Relaxed surfaces of C8Na5S2 (Imm2)

Miller indices refer to the conventional cell with roughly a = 4.3 Å, b = 4.9 Å, c = 22.4 Å. A slab's termination, or an adsorbate's site, needn't be the most stable one. Unless it was free, the lattice is the bulk crystal's, which may come from another functional.

A (001) slab (C8Na5S2), relaxed in r2SCAN with the first 5 atoms held:
15
Lattice="4.3119 0 0 0 4.9483 0 0 0 23.5856" pbc="T T F"
Na 0 0 9.778
Na 2.156 2.474 9.959
S 2.156 0 11.324
Na 2.156 2.474 12.981
Na 0 0 13.411
C 1.44 0 7.405
C 2.872 0 7.405
C 0.718 1.236 7.421
C 3.594 1.236 7.421
C 1.441 2.474 7.414
C 2.871 2.474 7.414
C 0.718 3.712 7.421
C 3.594 3.712 7.421
S 0 2.474 14.605
Na 2.156 2.474 16.15

A (001) slab (C8Na5S2), relaxed in r2SCAN with the first 4 atoms held:
15
Lattice="4.3119 0 0 0 4.9483 0 0 0 23.756" pbc="T T F"
Na 2.156 2.474 10.613
Na 0 0 11.043
S 0 2.474 12.178
Na 2.156 2.474 13.808
Na 0 0 7.388
Na 2.156 2.474 7.613
S 2.156 0 8.961
C 0.717 0 16.382
C 3.595 0 16.382
C 1.436 1.236 16.387
C 2.875 1.236 16.387
C 0.719 2.474 16.388
C 3.593 2.474 16.388
C 1.436 3.712 16.387
C 2.875 3.712 16.387
